Relaxed structures from a DFT study of SiH2N(CH3)2 adsorbed on Si/Ti-terminated Ti5Si3(0001)

They can include metastable forms and reference structures, such as a clean host or a free molecule. Learned potentials proposed many of the starting structures, and made any amorphous part.

A slab (C2H8NSi37Ti54, net moment 2.2 μB), relaxed in rev-vdW-DF2 with the first 48 atoms held:
102
Lattice="12.894 0 0 -6.447 11.1665 0 0 0 25" pbc="T T F"
Si 6.447 0.807 6
Si 2.525 1.458 6
Si 10.369 1.458 6
Ti 0 1.858 6
Ti 4.838 2.793 6
Ti 8.056 2.793 6
Si 0 4.529 6
Si 3.922 5.18 6
Si 8.972 5.18 6
Ti 6.447 5.58 6
Ti -1.609 6.515 6
Ti 1.609 6.515 6
Si 6.447 8.251 6
Si -2.525 8.902 6
Si 2.525 8.902 6
Ti 0 9.303 6
Ti -4.838 10.237 6
Ti 4.838 10.237 6
Ti 4.298 0 7.276
Ti 8.596 0 7.276
Ti -2.149 3.722 7.276
Ti 2.149 3.722 7.276
Ti -4.298 7.444 7.276
Ti 4.298 7.444 7.276
Ti 1.609 0.929 8.552
Ti 11.285 0.929 8.552
Ti 6.447 1.864 8.552
Si 3.922 2.264 8.552
Si 8.972 2.264 8.552
Si 0 2.915 8.552
Ti 4.838 4.651 8.552
Ti 8.056 4.651 8.552
Ti 0 5.586 8.552
Si -2.525 5.987 8.552
Si 2.525 5.987 8.552
Si 6.447 6.637 8.552
Ti -1.609 8.373 8.552
Ti 1.609 8.373 8.552
Ti 6.447 9.308 8.552
Si -3.922 9.709 8.552
Si 3.922 9.709 8.552
Si 0 10.36 8.552
Ti 4.298 0 9.829
Ti 8.596 0 9.829
Ti -2.149 3.722 9.829
Ti 2.149 3.722 9.829
Ti -4.298 7.444 9.829
Ti 4.298 7.444 9.829
Ti -1.573 6.539 11.038
Ti 1.573 6.539 11.037
Ti 0 9.275 11.039
Si 6.447 0.763 11.116
Si 2.549 1.47 11.082
Si 10.343 1.47 11.083
Ti 0 1.822 11.088
Ti 4.862 2.809 11.087
Ti 8.031 2.809 11.085
Si 0 4.497 11.124
Si 3.876 5.205 11.12
Si 9.017 5.205 11.12
Ti 6.447 5.55 11.087
Si 6.447 8.225 11.079
Si -2.553 8.92 11.1
Si 2.552 8.919 11.099
Ti -4.866 10.253 11.083
Ti 4.865 10.253 11.085
Ti 4.272 0.001 12.542
Ti 2.134 3.686 12.54
Ti 10.761 3.687 12.54
Ti 4.323 7.472 12.537
Ti 8.57 7.471 12.536
Ti 2.175 11.164 12.542
Ti 1.637 0.932 13.468
Ti 11.255 0.933 13.469
Ti 6.447 1.871 13.472
Ti 4.846 4.643 13.468
Ti 8.046 4.642 13.467
Si -2.53 5.986 13.546
Si 2.528 5.986 13.547
Ti -1.614 8.367 13.507
Ti 1.612 8.367 13.508
Ti 6.447 9.29 13.465
Ti -0.001 5.534 13.614
Si 0 10.356 13.586
Si 3.957 2.281 13.696
Si 8.937 2.28 13.693
Si 0 2.841 13.704
Si 6.446 6.595 13.7
Si -3.961 9.727 13.701
Si 3.962 9.728 13.704
Si -0.003 7.507 15.219
H -1.296 8.255 15.661
H 1.289 8.255 15.668
N -0.008 5.865 15.946
H 2.099 5.841 16.237
H -2.117 5.861 16.23
H -1.307 4.316 16.59
H 1.272 4.305 16.598
C -1.216 5.411 16.667
C 1.193 5.401 16.672
H -1.153 5.692 17.733
H 1.129 5.686 17.737

A slab (C2H8NSi37Ti54, net moment 2.1 μB), relaxed in rev-vdW-DF2 with the first 48 atoms held:
102
Lattice="12.894 0 0 -6.447 11.1665 0 0 0 25" pbc="T T F"
Si 6.447 0.807 6
Si 2.525 1.458 6
Si 10.369 1.458 6
Ti 0 1.858 6
Ti 4.838 2.793 6
Ti 8.056 2.793 6
Si 0 4.529 6
Si 3.922 5.18 6
Si 8.972 5.18 6
Ti 6.447 5.58 6
Ti -1.609 6.515 6
Ti 1.609 6.515 6
Si 6.447 8.251 6
Si -2.525 8.902 6
Si 2.525 8.902 6
Ti 0 9.303 6
Ti -4.838 10.237 6
Ti 4.838 10.237 6
Ti 4.298 0 7.276
Ti 8.596 0 7.276
Ti -2.149 3.722 7.276
Ti 2.149 3.722 7.276
Ti -4.298 7.444 7.276
Ti 4.298 7.444 7.276
Ti 1.609 0.929 8.552
Ti 11.285 0.929 8.552
Ti 6.447 1.864 8.552
Si 3.922 2.264 8.552
Si 8.972 2.264 8.552
Si 0 2.915 8.552
Ti 4.838 4.651 8.552
Ti 8.056 4.651 8.552
Ti 0 5.586 8.552
Si -2.525 5.987 8.552
Si 2.525 5.987 8.552
Si 6.447 6.637 8.552
Ti -1.609 8.373 8.552
Ti 1.609 8.373 8.552
Ti 6.447 9.308 8.552
Si -3.922 9.709 8.552
Si 3.922 9.709 8.552
Si 0 10.36 8.552
Ti 4.298 0 9.829
Ti 8.596 0 9.829
Ti -2.149 3.722 9.829
Ti 2.149 3.722 9.829
Ti -4.298 7.444 9.829
Ti 4.298 7.444 9.829
Ti -1.595 6.521 11.035
Ti 1.578 6.533 11.026
Ti 0.002 9.267 11.04
Si 6.447 0.758 11.12
Si 2.545 1.47 11.075
Si 10.342 1.477 11.088
Ti -0.002 1.827 11.085
Ti 4.861 2.809 11.085
Ti 8.028 2.808 11.083
Si -0.001 4.499 11.104
Si 3.875 5.207 11.124
Si 9.007 5.201 11.117
Ti 6.444 5.553 11.087
Si 6.449 8.227 11.079
Si -2.551 8.915 11.103
Si 2.554 8.918 11.135
Ti -4.865 10.254 11.081
Ti 4.87 10.259 11.087
Ti 4.258 0.015 12.534
Ti 8.629 -0.001 12.544
Ti -2.128 3.711 12.548
Ti 2.134 3.676 12.534
Ti 4.332 7.483 12.536
Ti 8.575 7.469 12.54
Ti 1.625 0.943 13.466
Ti 11.264 0.952 13.472
Ti 6.45 1.879 13.468
Ti 4.859 4.643 13.469
Ti 8.055 4.65 13.477
Ti 0.023 5.568 13.529
Si 2.546 5.976 13.508
Ti -1.641 8.409 13.529
Ti 6.453 9.282 13.469
Si -2.526 6 13.59
Si -0.009 10.366 13.554
Si 3.96 2.288 13.703
Si 8.943 2.287 13.684
Si 0.002 2.869 13.709
Si 6.451 6.598 13.701
H 0.016 7.456 13.748
Ti 1.667 8.393 13.651
Si -3.97 9.741 13.695
Si 3.985 9.747 13.703
H 0.086 6.012 15.508
Si -0.3 7.554 15.47
N 1.376 8.198 15.9
H 2.285 6.293 16.192
H 0.55 10.139 16.216
H 3.346 7.69 16.515
H 2.307 10.018 16.49
C 2.319 7.304 16.615
C 1.345 9.498 16.619
H 2.061 7.258 17.688
H 1.166 9.334 17.695
